Relaxed structures: Pnma NiSi(001) on Cmcm Ca3VN3(100)

3 cells of NiSi(001) on 1 of Ca3VN3(100), with [100] along [001]; the film is strained by +3.3% and −1.2% in the plane and −2.0% along its normal. The learned potential PET-MAD placed the film on the substrate, for up to three pairs of terminations. DFT then relaxed up to 6 Å on each side of the interface, with the rest of the substrate held and the rest of the film rigid, and the same atoms of each slab alone.

The interface (36 Ca, 36 N, 30 Ni, 30 Si and 12 V atoms), relaxed in r2SCAN+rVV10:
144
Lattice="5.0464 0 0 0 10.3174 0 0 0 51.84" pbc="T T F"
Ca 3.779 1.052 6.818
Ca 1.253 9.262 6.822
N 1.248 1.168 7.104
N 3.774 9.152 7.11
V 1.262 2.07 8.636
V 3.784 8.243 8.637
N 1.251 3.869 8.727
Ca 3.778 4.103 8.735
Ca 1.256 6.209 8.725
N 3.774 6.444 8.721
N 1.257 1.303 10.28
N 3.781 9.006 10.284
Ca 3.783 1.162 10.442
Ca 1.259 9.144 10.444
Ca 1.256 3.953 11.089
Ca 3.779 6.368 11.088
N 3.777 3.891 11.235
N 1.251 6.432 11.233
Ca 1.262 1.119 12.86
N 3.785 1.311 12.86
V 3.785 3.124 12.86
V 1.262 7.194 12.86
N 1.262 9.007 12.86
Ca 3.785 9.199 12.86
N 3.785 3.875 14.503
N 1.262 6.442 14.503
Ca 1.262 3.966 14.675
Ca 3.785 6.351 14.675
Ca 3.785 1.192 15.292
Ca 1.262 9.125 15.292
N 1.262 1.284 15.464
N 3.785 9.034 15.464
V 1.262 2.035 17.108
N 1.262 3.848 17.108
Ca 3.785 4.04 17.108
Ca 1.262 6.277 17.108
N 3.785 6.47 17.108
V 3.785 8.282 17.108
N 1.262 1.284 18.751
N 3.785 9.034 18.751
Ca 3.785 1.192 18.923
Ca 1.262 9.125 18.923
Ca 1.262 3.966 19.54
Ca 3.785 6.351 19.54
N 3.785 3.875 19.712
N 1.262 6.442 19.712
Ca 1.262 1.119 21.355
N 3.785 1.311 21.355
V 3.785 3.124 21.355
V 1.262 7.194 21.355
N 1.262 9.007 21.355
Ca 3.785 9.199 21.355
N 3.785 3.875 22.999
N 1.262 6.442 22.999
Ca 1.262 3.966 23.171
Ca 3.785 6.351 23.171
Ca 3.785 1.192 23.788
Ca 1.262 9.125 23.788
N 1.262 1.284 23.96
N 3.785 9.034 23.96
V 1.262 2.035 25.603
N 1.262 3.848 25.603
Ca 3.785 4.04 25.603
Ca 1.262 6.277 25.603
N 3.785 6.47 25.603
V 3.785 8.282 25.603
N 1.279 1.211 27.213
N 3.795 8.996 27.219
Ca 3.804 1.063 27.365
Ca 1.269 9.088 27.462
Ca 1.225 4.056 28.05
Ca 3.787 6.529 28.033
N 3.761 4.009 28.216
N 1.254 6.687 28.255
Ca 1.308 1.037 29.701
N 3.863 1.264 29.678
V 3.659 3.045 29.763
V 1.296 7.217 29.941
N 1.315 9.028 30.426
Ca 3.945 9.503 30.758
N 1.145 5.959 31.205
Ca 3.784 6.005 31.349
N 3.398 3.771 31.356
Ca 0.941 3.654 31.489
Si 1.534 9.184 32.271
Si 1.415 6.136 32.977
Ni 2.879 0.548 33.357
Ni 3.037 4.132 33.38
Ni 2.944 7.83 33.436
Ni 0.419 0.387 33.584
Si 1.571 2.343 33.89
Ni 0.466 7.945 33.933
Ni 0.502 4.348 34.147
Si 4.147 2.317 34.32
Si 4.031 6.067 34.441
Si 3.925 9.421 34.692
Si 2.046 0.724 35.599
Si 2.252 4.324 35.568
Si 2.135 7.751 35.568
Ni 0.641 2.596 36.08
Ni 0.597 6.02 36.111
Ni 0.588 9.393 36.157
Ni 3.141 2.515 36.724
Ni 3.13 6.026 36.754
Ni 3.142 9.443 36.85
Si 4.733 0.859 37.297
Si 4.698 4.281 37.288
Si 4.711 7.691 37.339
Si 1.468 2.566 38.314
Si 1.468 6.005 38.314
Si 1.468 9.445 38.314
Ni 3.045 0.846 38.843
Ni 3.045 4.285 38.843
Ni 3.045 7.724 38.843
Ni 0.523 0.845 39.519
Ni 0.523 4.284 39.519
Ni 0.523 7.723 39.519
Si 3.991 2.566 40.049
Si 3.991 6.005 40.049
Si 3.991 9.444 40.049
Si 2.197 0.848 41.032
Si 2.197 4.287 41.032
Si 2.197 7.726 41.032
Ni 0.626 2.567 41.557
Ni 0.626 6.006 41.557
Ni 0.626 9.445 41.557
Ni 3.124 2.567 42.234
Ni 3.124 6.006 42.234
Ni 3.124 9.445 42.234
Si 4.675 0.847 42.685
Si 4.675 4.287 42.685
Si 4.675 7.726 42.685
Si 1.448 2.568 43.809
Si 1.448 6.007 43.809
Si 1.448 9.446 43.809
Ni 2.959 0.849 44.203
Ni 2.959 4.288 44.203
Ni 2.959 7.727 44.203
Ni 0.394 0.849 44.847
Ni 0.394 4.288 44.847
Ni 0.394 7.727 44.847
Si 3.998 2.567 45.106
Si 3.998 6.007 45.106
Si 3.998 9.446 45.106

The strained slab of Pnma NiSi(001) alone (30 Ni and 30 Si atoms), relaxed in r2SCAN+rVV10:
60
Lattice="5.0464 0 0 0 10.3174 0 0 0 25.6" pbc="T T F"
Si 1.829 9.432 6.62
Si 1.386 2.491 7.189
Si 1.385 6.056 7.188
Ni 2.969 0.925 7.263
Ni 2.969 7.621 7.262
Ni 2.93 4.274 7.359
Ni 0.5 0.54 7.786
Ni 0.5 8.006 7.786
Ni 0.459 4.273 7.993
Si 4.065 2.525 8.303
Si 4.065 6.022 8.303
Si 3.859 9.432 8.354
Si 2.142 0.798 9.396
Si 2.142 7.748 9.396
Si 2.185 4.273 9.49
Ni 0.632 2.523 9.907
Ni 0.632 6.022 9.907
Ni 0.582 9.431 9.94
Ni 3.152 2.522 10.584
Ni 3.152 6.023 10.584
Ni 3.136 9.431 10.603
Si 4.726 0.829 11.134
Si 4.727 4.272 11.106
Si 4.726 7.716 11.134
Si 1.479 2.553 12.121
Si 1.479 5.992 12.121
Si 1.479 9.431 12.121
Ni 3.057 0.832 12.651
Ni 3.057 4.271 12.651
Ni 3.057 7.711 12.651
Ni 0.534 0.831 13.326
Ni 0.534 4.271 13.326
Ni 0.534 7.71 13.326
Si 4.002 2.552 13.856
Si 4.002 5.991 13.856
Si 4.002 9.43 13.856
Si 2.209 0.834 14.839
Si 2.209 4.273 14.839
Si 2.209 7.713 14.839
Ni 0.638 2.553 15.364
Ni 0.638 5.992 15.364
Ni 0.638 9.431 15.364
Ni 3.136 2.553 16.041
Ni 3.136 5.993 16.041
Ni 3.136 9.432 16.041
Si 4.686 0.834 16.492
Si 4.686 4.273 16.492
Si 4.686 7.712 16.492
Si 1.46 2.554 17.616
Si 1.46 5.993 17.616
Si 1.46 9.432 17.616
Ni 2.97 0.835 18.01
Ni 2.97 4.274 18.01
Ni 2.97 7.713 18.01
Ni 0.406 0.835 18.654
Ni 0.406 4.274 18.654
Ni 0.406 7.714 18.654
Si 4.009 2.554 18.913
Si 4.009 5.993 18.913
Si 4.009 9.432 18.913
